Relaxed surfaces of Be4N2O (R3m)

Miller indices refer to the conventional cell with roughly a = 2.8 Å, c = 20.8 Å. A slab's termination, or an adsorbate's site, needn't be the most stable one. Unless it was free, the lattice is the bulk crystal's, which may come from another functional.

A (10-11) slab (20 Be, 10 N and 5 O atoms), relaxed in r2SCAN+rVV10 with the first 11 atoms held:
35
Lattice="2.7965 0 0 -1.3982 7.0982 0 0 0 24.4764" pbc="T T F"
N 0 2.82 10.358
Be 0 1.157 10.548
Be 0 6.843 11.522
O 0 5.237 11.706
Be 0 2.967 11.966
N 0 0.576 12.24
Be 1.398 4.787 12.57
N 1.398 3.095 12.764
Be 1.398 1.433 12.954
Be 0 0.021 13.928
O 1.398 5.512 14.112
O 0 4.817 6.993
Be 0 6.326 7.01
Be 0 1.933 7.304
N 0 0.137 7.454
Be 1.398 4.205 7.52
N 1.398 2.491 7.805
Be 1.398 0.841 8.296
Be 1.398 6.483 9.231
O 1.398 4.893 9.363
Be 1.398 2.91 9.509
N 1.398 0.24 9.845
Be 0 4.519 10.225
Be 1.398 3.209 14.391
N 1.398 0.852 14.605
Be 0 5.037 14.975
N 0 3.369 15.165
Be 0 1.693 15.353
Be 1.398 0.305 16.448
O 0 5.776 16.553
Be 0 3.365 16.841
N 0 1.198 17.023
Be 1.398 5.105 17.186
N 1.398 3.601 17.608
Be 1.398 2.014 17.659

A (11-20) slab (32 Be, 16 N and 8 O atoms), relaxed in r2SCAN+rVV10:
56
Lattice="4.8437 0 0 1.6146 7.0522 0 0 0 23.2077" pbc="T T F"
N 1.566 2.411 6.615
Be 1.56 0.817 6.799
Be 4.869 1.983 6.8
O 4.95 4.818 6.814
N 4.858 0.22 6.853
Be 1.411 3.988 6.86
Be 5.151 6.318 6.935
Be 2.399 2.407 8.043
Be 4.015 4.19 7.972
N 2.441 0.038 8.079
N 4.007 2.498 8.058
O 2.419 4.717 8.056
Be 2.438 6.348 8.087
Be 4.022 0.829 8.234
Be 1.584 0.817 9.525
N 1.603 2.487 9.478
Be 4.823 2.584 9.483
Be 1.635 4.194 9.494
O 4.846 4.701 9.534
Be 4.844 6.313 9.542
N 4.839 0.015 9.551
N 2.414 0.043 10.89
Be 4.042 0.819 10.901
Be 2.409 2.455 10.895
N 4.027 2.49 10.9
Be 4.029 4.191 10.917
O 2.423 4.731 10.899
Be 2.411 6.349 10.913
N 4.836 0.043 12.318
Be 1.62 0.819 12.307
N 1.605 2.49 12.308
Be 4.83 2.455 12.313
Be 1.608 4.191 12.291
O 4.845 4.731 12.309
Be 4.833 6.349 12.295
N 2.417 0.015 13.657
Be 4.006 0.817 13.682
N 4.025 2.487 13.73
Be 2.401 2.584 13.725
Be 4.057 4.194 13.713
O 2.424 4.701 13.674
Be 2.422 6.313 13.665
Be 1.6 0.829 14.974
N 0.019 0.038 15.128
N 1.585 2.498 15.15
Be 4.859 6.348 15.121
Be 4.821 2.407 15.165
Be 1.594 4.19 15.236
O 4.841 4.717 15.152
Be 3.832 3.988 16.347
Be 2.729 6.318 16.273
N 2.436 0.22 16.355
Be 3.982 0.817 16.408
Be 2.447 1.983 16.408
O 2.528 4.818 16.394
N 3.988 2.411 16.593

A (10-14) slab (40 Be, 20 N and 10 O atoms), relaxed in r2SCAN+rVV10 with the first 28 atoms held:
70
Lattice="5.593 0 0 0 7.7563 0 0 0 24.4394" pbc="T T F"
O 0 6.305 10.163
O 2.796 6.305 10.163
Be 0 2.067 10.327
Be 2.796 2.067 10.327
Be 0 4.227 11.114
Be 2.796 4.227 11.114
Be 1.398 6.146 11.123
Be 4.195 6.146 11.123
Be 1.398 1.027 11.691
Be 4.195 1.027 11.691
N 1.398 4.597 11.832
N 4.195 4.597 11.832
N 0 2.04 12.116
N 2.796 2.04 12.116
O 1.398 7.313 12.365
O 4.195 7.313 12.365
Be 1.398 3.076 12.529
Be 4.195 3.076 12.529
Be 1.398 5.236 13.316
Be 4.195 5.236 13.316
Be 0 7.154 13.325
Be 2.796 7.154 13.325
Be 0 2.035 13.893
Be 2.796 2.035 13.893
N 0 5.605 14.034
N 2.796 5.605 14.034
N 1.398 3.048 14.318
N 4.195 3.048 14.318
Be 0 2.513 6.837
Be 2.797 2.513 6.837
N 1.398 2.489 7.307
N 4.195 2.489 7.308
Be 1.398 6.744 7.651
Be 4.195 6.744 7.651
N 0 7.681 7.813
N 2.797 7.681 7.813
Be 1.398 0.984 8.028
Be 4.195 0.984 8.027
O 1.398 5.274 8.122
O 4.195 5.274 8.122
Be 1.398 3.485 8.688
Be 4.195 3.485 8.688
Be 0 5.164 8.954
Be 2.796 5.164 8.954
Be 0 0.045 9.532
Be 2.796 0.045 9.532
N 0 3.58 9.609
N 2.797 3.58 9.608
N 1.398 1.018 9.987
N 4.195 1.017 9.988
O 5.591 0.518 14.598
O 2.797 0.566 14.619
Be 2.796 4.106 14.63
Be 0.007 4.057 14.693
Be 4.198 0.391 15.322
Be 0.041 6.364 15.506
Be 2.748 6.143 15.59
Be 1.436 0.367 15.749
Be 1.599 3.017 16.01
Be 4.029 3.048 16.046
N 2.803 4.142 16.434
N 1.386 6.558 16.357
N 4.189 6.623 16.371
N 5.547 3.915 16.633
O 1.355 1.641 16.718
O 4.278 1.508 16.842
Be 1.359 5.022 16.796
Be 4.208 4.988 16.784
Be 0.053 2.265 17.097
Be 4.035 0.091 17.309

A (11-26) slab (32 Be, 16 N and 8 O atoms), relaxed in r2SCAN+rVV10 with the first 23 atoms held:
56
Lattice="4.8437 0 0 1.6146 7.5864 0 0 0 24.5601" pbc="T T F"
N 4.036 4.002 10.326
Be 1.615 0.785 10.554
Be 5.651 4.718 10.609
O 4.844 1.292 10.755
Be 4.036 6.239 11.213
N 5.651 6.273 11.226
Be 4.844 2.795 11.351
N 1.615 3.487 11.625
Be 4.036 0.27 11.854
Be 3.229 4.202 11.909
O 2.422 0.776 12.055
Be 1.615 5.723 12.512
N 3.229 5.758 12.526
Be 2.422 2.28 12.651
N 4.036 2.971 12.925
Be 0.807 3.687 13.209
Be 3.229 7.341 13.154
O 4.844 0.261 13.355
Be 4.036 5.208 13.812
N 5.651 5.242 13.826
Be 4.844 1.764 13.951
N 1.615 2.456 14.225
Be 5.651 6.826 14.454
Be 3.634 6.361 6.915
N 1.699 0.279 7.227
Be 0.161 0.548 7.577
N 4.182 5.167 7.731
Be 1.685 1.701 8.078
O 4.997 2.162 8.17
Be 5.639 5.71 8.214
Be 4.906 3.809 8.622
Be 4.098 7.24 8.63
N 5.713 7.328 8.584
N 1.598 4.567 9.084
Be 3.211 5.194 9.183
Be 4.07 1.337 9.318
O 2.491 1.832 9.436
Be 1.655 6.706 9.92
N 3.253 6.814 9.916
Be 2.434 3.379 10.042
Be 3.177 3.089 14.419
O 4.009 7.328 14.674
Be 1.601 4.388 15.091
N 3.243 4.626 15.173
Be 2.378 1.349 15.316
N 3.958 2.003 15.502
Be 3.192 6.205 15.75
Be 4.256 3.648 16.017
O 1.591 6.875 15.978
Be 4.908 0.926 16.228
N 5.652 4.244 16.614
Be 5.456 5.809 16.767
N 1.463 1.385 16.959
Be 1.317 2.897 17.034
O 4.085 6.38 17.199
Be 2.065 0.135 17.493
